Relaxed surfaces of Ba2LaCu2TaO8 (P4/mmm)

Miller indices refer to the conventional cell with roughly a = 4.0 Å, c = 12.2 Å. A slab's termination, or an adsorbate's site, needn't be the most stable one. Unless it was free, the lattice is the bulk crystal's, which may come from another functional.

A (103) slab (16 Ba, 16 Cu, 8 La, 64 O and 8 Ta atoms), relaxed in r2SCAN:
112
Lattice="7.9408 0 0 3.9704 16.9576 0 0 0 27.1041" pbc="T T F"
O 9.926 15.673 7.977
O 1.985 1.794 8.124
O 5.956 15.676 8.149
O 1.985 7.636 8.581
O 5.956 7.614 8.576
O 5.956 1.917 8.823
Ba 4.033 14.187 9.022
Ba 7.878 14.187 9.022
O 3.979 11.278 9.144
O 7.932 11.278 9.144
Ta 5.956 0.063 9.206
Ta 1.985 0.299 9.194
La 3.978 8.595 9.299
La 7.934 8.595 9.299
Ba 3.867 3.224 9.43
Ba 8.044 3.224 9.43
O 3.994 0.183 9.516
O 7.917 0.183 9.516
Cu 5.956 11.305 9.464
Cu 9.926 11.358 9.481
Cu 1.985 6.104 9.642
Cu 5.956 6.072 9.634
O 3.97 6.056 9.717
O 7.941 6.056 9.717
O 9.926 13.14 10.538
O 5.956 9.733 10.587
O 9.926 9.778 10.58
O 5.956 12.953 10.671
O 1.985 1.543 10.823
O 5.956 15.722 10.825
O 9.926 15.981 10.89
O 5.956 4.642 10.991
O 1.985 4.683 10.999
O 3.969 8.291 11.816
O 7.942 8.291 11.816
Cu 1.985 8.417 11.946
Cu 5.956 8.414 11.988
Ba 3.973 11.225 11.978
Ba 7.938 11.225 11.978
La 3.956 5.796 12.145
La 7.955 5.796 12.145
O 3.965 14.27 12.129
Ta 5.956 14.343 12.095
O 7.946 14.27 12.129
Ta 9.926 14.329 12.144
Cu 1.985 3.134 12.271
Ba 3.886 0.375 12.356
Ba 8.025 0.375 12.356
Cu 5.956 3.235 12.355
O 4.008 3.262 12.385
O 7.904 3.262 12.385
O 1.985 6.892 13.222
O 5.956 6.91 13.305
O 9.926 12.885 13.483
O 5.956 15.669 13.534
O 9.926 15.665 13.533
O 5.956 10.107 13.574
O 9.926 10.103 13.573
O 5.956 12.887 13.624
O 5.956 1.904 13.802
O 1.985 1.921 13.885
O 4.008 5.551 14.723
O 7.904 5.551 14.723
Ba 3.886 8.439 14.749
Ba 8.025 8.439 14.749
Cu 5.956 5.579 14.753
Cu 1.985 5.679 14.836
La 3.956 3.018 14.962
La 7.955 3.018 14.962
Ta 5.956 11.443 14.963
Ta 9.926 11.428 15.012
O 3.976 11.502 14.979
O 7.936 11.502 14.979
Cu 5.956 0.399 15.119
Ba 3.968 14.546 15.128
Ba 7.943 14.546 15.128
Cu 1.985 0.396 15.16
O 3.969 0.522 15.292
O 7.942 0.522 15.292
O 1.985 4.13 16.108
O 5.956 4.172 16.117
O 5.956 9.79 16.216
O 1.985 7.271 16.284
O 9.926 10.049 16.282
O 9.926 12.818 16.436
O 5.956 15.994 16.527
O 9.926 16.038 16.52
O 5.956 12.631 16.57
O 3.97 2.758 17.39
O 7.941 2.758 17.39
Cu 1.985 2.709 17.465
Cu 5.956 2.742 17.473
O 3.995 8.631 17.591
O 7.917 8.631 17.591
Cu 5.956 14.414 17.626
Cu 9.926 14.466 17.643
Ba 3.867 5.589 17.676
Ba 8.044 5.589 17.676
La 3.978 0.218 17.808
La 7.934 0.218 17.808
Ta 9.926 8.515 17.913
Ta 5.956 8.75 17.901
O 3.962 14.493 17.963
O 7.949 14.493 17.963
Ba 3.908 11.584 18.082
Ba 8.004 11.584 18.082
O 5.956 6.897 18.286
O 1.985 1.178 18.527
O 5.956 1.199 18.532
O 1.985 7.02 18.983
O 9.926 10.096 18.957
O 5.956 10.098 19.13

A (102) slab (16 Ba, 16 Cu, 8 La, 64 O and 8 Ta atoms, net moment 0.1 μB), relaxed in r2SCAN with the first 44 atoms held:
112
Lattice="7.9408 0 0 0 14.4478 0 0 0 29.9319" pbc="T T F"
Ba 0 4.821 12.507
Ba 3.97 4.821 12.507
O 0 1.768 12.875
Ta 1.985 1.768 12.875
O 3.97 1.768 12.875
Ta 5.956 1.768 12.875
Ba 0 13.164 13.243
Ba 3.97 13.164 13.243
O 1.985 6.588 13.67
O 5.956 6.588 13.67
O 0 10.306 13.74
O 3.97 10.306 13.74
Cu 1.985 10.451 13.835
Cu 5.956 10.451 13.835
O 1.985 3.409 13.954
O 5.956 3.409 13.954
O 1.985 0.677 14.534
O 5.956 0.677 14.534
La 0 7.901 14.534
La 3.97 7.901 14.534
O 1.985 12.394 15.113
O 5.956 12.394 15.113
Cu 1.985 5.351 15.232
Cu 5.956 5.351 15.232
O 0 5.497 15.328
O 3.97 5.497 15.328
O 1.985 9.215 15.398
O 5.956 9.215 15.398
Ba 0 2.639 15.824
Ba 3.97 2.639 15.824
O 0 14.034 16.192
Ta 1.985 14.034 16.192
O 3.97 14.034 16.192
Ta 5.956 14.034 16.192
Ba 0 10.981 16.56
Ba 3.97 10.981 16.56
O 1.985 4.405 16.987
O 5.956 4.405 16.987
O 0 8.124 17.056
O 3.97 8.124 17.056
Cu 1.985 8.269 17.152
Cu 5.956 8.269 17.152
O 1.985 1.226 17.271
O 5.956 1.226 17.271
O 1.985 5.344 8.135
O 5.956 2.286 8.492
O 1.985 2.311 8.674
O 5.956 5.605 8.762
Ba 0.131 6.901 9.243
Ba 3.839 6.901 9.243
Ta 5.956 3.829 9.453
Ta 1.985 4.031 9.452
O 4.002 4.044 9.749
O 7.909 4.044 9.749
Ba 0.073 1.027 9.896
Ba 3.897 1.027 9.896
O 1.985 8.813 10.382
O 5.956 8.793 10.404
O 0 12.582 10.466
O 3.971 12.582 10.466
Cu 1.985 12.741 10.709
Cu 5.956 12.737 10.692
O 1.985 5.609 10.797
La 0.009 10.131 11.241
La 3.961 10.131 11.241
O 1.985 2.848 11.279
O 5.956 3.095 11.283
O 5.956 0.256 11.613
O 1.985 0.117 11.715
Cu 1.985 7.551 11.914
O 4.009 7.665 11.971
Cu 5.956 7.67 11.971
O 7.903 7.665 11.971
O 1.985 11.331 12.133
O 5.956 11.358 12.132
La -0.001 5.709 17.846
La 3.971 5.709 17.846
O 1.985 12.799 17.823
O 5.956 12.945 17.787
O 5.956 10.178 18.277
Cu 1.985 3.143 18.533
Cu 5.956 3.161 18.534
O 3.974 3.351 18.657
O 7.937 3.351 18.657
O 5.956 7.028 18.745
O 1.985 7.124 18.753
Ba 4.018 0.375 19.131
Ba 7.893 0.375 19.131
O 0.036 11.762 19.311
O 3.934 11.762 19.311
Ta 5.956 11.756 19.614
Ta 1.985 11.957 19.651
Ba 4.097 8.836 19.992
Ba 7.814 8.836 19.992
O 5.956 2.145 20.144
O 1.985 2.125 20.155
Cu 1.985 6.006 20.34
O 3.976 6.019 20.279
Cu 5.956 5.956 20.337
O 7.935 6.019 20.279
O 1.985 10.185 20.3
O 5.956 13.448 20.512
O 1.985 13.388 20.768
O 5.956 10.47 20.94
La 0 3.491 21.171
La 3.971 3.491 21.171
Cu 5.956 0.759 21.584
Cu 1.985 0.856 21.622
O 1.985 4.702 21.607
O 5.956 4.693 21.639
O 3.979 1.144 21.793
O 7.932 1.144 21.793

A (101) slab (12 Ba, 12 Cu, 6 La, 48 O and 6 Ta atoms), relaxed in r2SCAN:
84
Lattice="7.9408 0 0 3.9704 12.7062 0 0 0 27.1148" pbc="T T F"
O 1.985 4.847 8.055
O 5.956 5.259 8.629
O 3.972 12.34 8.577
O 7.939 12.34 8.577
Cu 1.985 0.048 8.662
Ba 3.838 6.644 8.738
Ba 8.073 6.644 8.738
Cu 9.926 12.669 8.67
O 5.956 2.009 9.059
O 1.985 2.027 9.196
O 5.956 8.715 9.344
O 9.926 8.747 9.318
Ta 1.985 3.886 9.637
Ta 5.956 3.716 9.712
La 3.967 10.268 9.794
La 7.944 10.268 9.794
O 3.998 3.972 9.938
O 7.913 3.972 9.938
O 5.956 11.671 10.367
O 9.926 11.67 10.359
O 1.985 5.753 10.553
Ba 3.912 1.085 10.935
Ba 8 1.085 10.935
Cu 5.956 8.039 11.14
Cu 9.926 7.958 11.123
O 3.999 8.038 11.166
O 7.912 8.038 11.166
O 1.985 3.222 11.697
O 5.956 3.484 11.691
O 3.965 11.045 12.139
O 7.946 11.045 12.139
Cu 5.956 11.206 12.228
Cu 9.926 11.262 12.253
Ba 3.882 5.418 12.442
Ba 8.03 5.418 12.442
O 5.956 0.833 12.816
O 1.985 0.734 12.959
O 5.956 7.434 13.011
O 9.926 7.543 13.082
Ta 1.985 2.631 13.558
O 3.985 2.631 13.558
Ta 5.956 2.631 13.558
O 7.926 2.631 13.558
La 3.97 8.984 13.558
La 7.941 8.984 13.558
O 5.956 10.424 14.034
O 9.926 10.534 14.105
O 1.985 4.528 14.156
O 5.956 4.428 14.3
Ba 4.059 12.549 14.673
Ba 7.852 12.549 14.673
Cu 5.956 6.705 14.863
Cu 9.926 6.761 14.887
O 3.975 6.923 14.977
O 7.936 6.923 14.977
O 5.956 1.777 15.424
O 1.985 2.04 15.419
O 3.942 9.929 15.949
O 7.97 9.929 15.949
Cu 9.926 9.929 15.975
Cu 5.956 10.01 15.992
Ba 3.912 4.177 16.18
Ba 8 4.177 16.18
O 5.956 12.215 16.562
O 1.985 6.297 16.748
O 5.956 6.297 16.756
O 3.998 1.291 17.177
O 7.913 1.291 17.177
La 3.974 7.7 17.321
La 7.938 7.7 17.321
Ta 5.956 1.546 17.403
Ta 1.985 1.375 17.479
O 5.956 9.221 17.797
O 9.926 9.252 17.771
O 1.985 3.235 17.92
O 5.956 3.253 18.055
Cu 5.956 5.299 18.445
Ba 4.103 11.324 18.377
Ba 7.808 11.324 18.377
O 5.956 0.002 18.485
Cu 1.985 5.213 18.454
O 3.969 5.627 18.539
O 7.943 5.627 18.539
O 1.985 0.414 19.06

A (112) slab (12 Ba, 12 Cu, 6 La, 48 O and 6 Ta atoms), relaxed in r2SCAN with the first 44 atoms held:
84
Lattice="5.615 0 0 0 13.3121 0 0 0 32.1452" pbc="T T F"
Ta 0 4.288 12.254
La 0 10.944 12.254
O 1.404 8.926 12.864
O 4.211 8.926 12.864
Cu 2.808 12.527 12.991
O 0 6.068 13.082
Ba 2.808 6.416 13.245
O 1.404 3.696 13.527
O 4.211 3.696 13.527
Ba 0 0.975 13.81
O 2.808 1.323 13.972
Cu 0 8.176 14.063
O 1.404 11.777 14.19
O 4.211 11.777 14.19
Ta 2.808 3.103 14.8
La 2.808 9.759 14.8
O 1.404 7.742 15.409
O 4.211 7.742 15.409
Cu 0 11.343 15.537
O 2.808 4.884 15.628
Ba 0 5.232 15.79
O 1.404 2.511 16.073
O 4.211 2.511 16.073
Ba 2.808 13.102 16.355
O 0 0.139 16.517
Cu 2.808 6.991 16.609
O 1.404 10.593 16.736
O 4.211 10.593 16.736
Ta 0 1.919 17.345
La 0 8.575 17.345
O 1.404 6.558 17.955
O 4.211 6.558 17.955
Cu 2.808 10.159 18.082
O 0 3.699 18.173
Ba 2.808 4.048 18.336
O 1.404 1.327 18.618
O 4.211 1.327 18.618
Ba 0 11.918 18.901
O 2.808 12.267 19.063
Cu 0 5.807 19.154
O 1.404 9.409 19.281
O 4.211 9.409 19.281
Ta 2.808 0.735 19.891
La 2.808 7.391 19.891
Cu 2.702 1.877 8.538
O 3.005 3.774 8.572
O 1.027 5.795 8.75
Ba 5.549 3.255 8.818
O 1.361 0.704 9.051
O 4.18 0.883 9.229
Ta 2.571 5.393 9.649
La 2.815 12.115 9.836
O 3.119 7.106 10.104
Cu 0.006 0.392 10.396
Ba 0.016 7.853 10.411
O 1.496 10.212 10.486
O 4.14 10.223 10.488
O 4.406 4.76 10.807
O 1.663 4.773 11.168
Ba 2.848 2.155 11.469
O 0.109 2.484 11.458
Cu 2.817 9.484 11.595
O 1.439 12.991 11.621
O 4.216 12.996 11.647
O 1.408 5.339 20.498
O 4.247 5.344 20.524
Cu 0.01 8.851 20.55
O 2.917 2.539 20.688
Ba 0.041 2.867 20.676
O 4.47 0.25 20.977
O 1.599 0.263 21.338
Cu 2.814 4.631 21.749
O 1.333 8.111 21.657
O 4.304 8.123 21.659
Ba 2.823 10.482 21.734
O 0.311 11.228 22.041
La 0.008 6.22 22.309
Ta 5.379 12.941 22.496
O 1.372 4.14 22.917
O 4.168 4.319 23.094
Ba 2.742 1.767 23.327
O 3.834 12.54 23.395
O 0.198 1.248 23.573
Cu 5.509 3.146 23.607
